Relaxed crystal structures

Na5CrBr8 (Cmmm), relaxed in r2SCAN+rVV10:
{"group": "Cmmm", "cell": {"a": 8.191, "b": 11.495, "c": 8.266}, "sites": [["Na", "2a", 0, 0, 0], ["Na", "8m", 0.25, 0.25, 0.2421], ["Cr", "2d", 0, 0, 0.5], ["Br", "4i", 0, 0.2555, 0], ["Br", "4j", 0, 0.2215, 0.5], ["Br", "8o", 0.2211, 0, 0.2859]]}

Na3Mo2Br9 (Cm), relaxed in r2SCAN+rVV10:
{"group": "Cm", "cell": {"a": 7.068, "b": 11.917, "c": 9.64, "beta": 104.78}, "sites": [["Na", "2a", 0.8283, 0, 0.485], ["Na", "4b", 0.8506, 0.3325, 0.5295], ["Mo", "2a", 0.0645, 0, 0.1649], ["Mo", "2a", 0.9629, 0, 0.8641], ["Br", "2a", 0.7079, 0, 0.0131], ["Br", "4b", 0.1675, 0.1558, 0.0144], ["Br", "2a", 0.4213, 0, 0.3326], ["Br", "4b", 0.971, 0.1611, 0.3235], ["Br", "2a", 0.2096, 0, 0.7018], ["Br", "4b", 0.7524, 0.1548, 0.698]]}

Na3Mo2Br9 (Cm), relaxed in r2SCAN+U:
{"group": "Cm", "cell": {"a": 7.337, "b": 12.262, "c": 10.04, "beta": 105.74}, "sites": [["Na", "2a", 0.8283, 0, 0.485], ["Na", "4b", 0.8523, 0.3347, 0.5436], ["Mo", "2a", 0.0732, 0, 0.1902], ["Mo", "2a", 0.9613, 0, 0.8538], ["Br", "2a", 0.7336, 0, 0.016], ["Br", "4b", 0.1591, 0.1453, 0.0239], ["Br", "2a", 0.4206, 0, 0.3546], ["Br", "4b", 0.9798, 0.1589, 0.3379], ["Br", "2a", 0.2057, 0, 0.7041], ["Br", "4b", 0.7561, 0.1523, 0.6933]]}

Na3W2Br9 (Cm), relaxed in r2SCAN+rVV10:
{"group": "Cm", "cell": {"a": 7.112, "b": 11.984, "c": 9.433, "beta": 105.38}, "sites": [["Na", "2a", 0.8283, 0, 0.485], ["Na", "4b", 0.8527, 0.333, 0.5358], ["W", "2a", 0.0635, 0, 0.16], ["W", "2a", 0.9672, 0, 0.8759], ["Br", "2a", 0.7009, 0, 0.0159], ["Br", "4b", 0.1743, 0.1598, 0.0178], ["Br", "2a", 0.4193, 0, 0.334], ["Br", "4b", 0.9733, 0.16, 0.3228], ["Br", "2a", 0.2094, 0, 0.709], ["Br", "4b", 0.7567, 0.1536, 0.7045]]}

NaCrAs (P4/nmm), relaxed in r2SCAN+rVV10:
{"group": "P4/nmm", "origin": 2, "cell": {"a": 4.003, "c": 7.224}, "sites": [["Cr", "2a", 0.75, 0.25, 0], ["As", "2c", 0.25, 0.25, 0.2194], ["Na", "2c", 0.25, 0.25, 0.641]]}

Na2Ti3Br8 (R3m), relaxed in r2SCAN+rVV10:
{"group": "R3m", "cell": {"a": 7.454, "c": 21.245}, "sites": [["Na", "3a", 0, 0, 0.152], ["Na", "3a", 0, 0, 0.8194], ["Ti", "9b", 0.4792, 0.5208, -0.0077], ["Br", "3a", "1/3", "2/3", 0.0797], ["Br", "3a", "2/3", "1/3", 0.9274], ["Br", "9b", 0.168, 0.832, 0.9134], ["Br", "9b", 0.833, 0.167, 0.0603]]}

Na2Ti3Br8 (R-3m), relaxed in r2SCAN+rVV10:
{"group": "R-3m", "cell": {"a": 7.728, "c": 20.719}, "sites": [["Na", "6c", 0, 0, 0.1635], ["Ti", "9e", 0.5, 0, 0], ["Br", "6c", "1/3", "2/3", 0.0737], ["Br", "18h", 0.83, 0.17, 0.0735]]}

Na3Mo2Br9 (Cm), relaxed in r2SCAN+rVV10:
{"group": "Cm", "cell": {"a": 7.062, "b": 11.916, "c": 9.967, "beta": 104.22}, "sites": [["Na", "2a", 0.8283, 0, 0.485], ["Na", "4b", 0.8471, 0.3325, 0.5238], ["Mo", "2a", 0.0678, 0, 0.1831], ["Mo", "2a", 0.9537, 0, 0.8403], ["Br", "2a", 0.7233, 0, 0.01], ["Br", "4b", 0.1543, 0.1467, 0.012], ["Br", "2a", 0.425, 0, 0.3346], ["Br", "4b", 0.9668, 0.1633, 0.3267], ["Br", "2a", 0.2113, 0, 0.6934], ["Br", "4b", 0.7459, 0.157, 0.6898]]}

Na3Mo2Br9 (P1), relaxed in r2SCAN+rVV10:
{"group": "P1", "cell": {"a": 7.001, "b": 6.983, "c": 9.533, "alpha": 97.81, "beta": 96.86, "gamma": 119.33}, "sites": [["Na", "1a", 0.504, 0.17, 0.51], ["Na", "1a", 0.1822, 0.5158, 0.5314], ["Na", "1a", 0.7087, 0.3915, 0.1407], ["Mo", "1a", 0.0466, 0.0576, 0.1515], ["Mo", "1a", 0.9475, 0.9527, 0.837], ["Br", "1a", 0.6744, 0.7135, -0.0069], ["Br", "1a", 0.0228, 0.3279, -0.0039], ["Br", "1a", 0.2905, -0.0258, -0.0033], ["Br", "1a", 0.4062, 0.4115, 0.3163], ["Br", "1a", 0.8056, 0.1316, 0.316], ["Br", "1a", 0.0887, 0.8035, 0.3145], ["Br", "1a", 0.2132, 0.2033, 0.6901], ["Br", "1a", 0.5988, 0.9125, 0.6795], ["Br", "1a", 0.8844, 0.588, 0.68]]}

Na3Mo2Br9 (P-62m), relaxed in r2SCAN+rVV10:
{"group": "P-62m", "cell": {"a": 6.839, "c": 9.599}, "sites": [["Na", "3g", 0.6646, 0, 0.5], ["Mo", "2e", 0, 0, 0.1464], ["Br", "3f", 0.6858, 0, 0], ["Br", "6i", 0.3149, 0, 0.3047]]}
